Relaxed crystal structures

Zr6N2H (Pnnm), relaxed in r2SCAN:
{"group": "Pnnm", "cell": {"a": 5.27, "b": 5.602, "c": 9.942}, "sites": [["Zr", "4g", 0.2378, 0.1653, 0], ["Zr", "8h", 0.2344, 0.182, 0.3261], ["N", "4e", 0, 0, 0.1638], ["H", "2c", 0, 0.5, 0]]}

WNiB2 (Amm2), relaxed in r2SCAN:
{"group": "Amm2", "cell": {"a": 3.026, "b": 3.117, "c": 7.877}, "sites": [["W", "2a", 0, 0, 0.146], ["Ni", "2b", 0.5, 0, 0.8636], ["B", "2a", 0, 0, 0.4288], ["B", "2b", 0.5, 0, 0.5625]]}
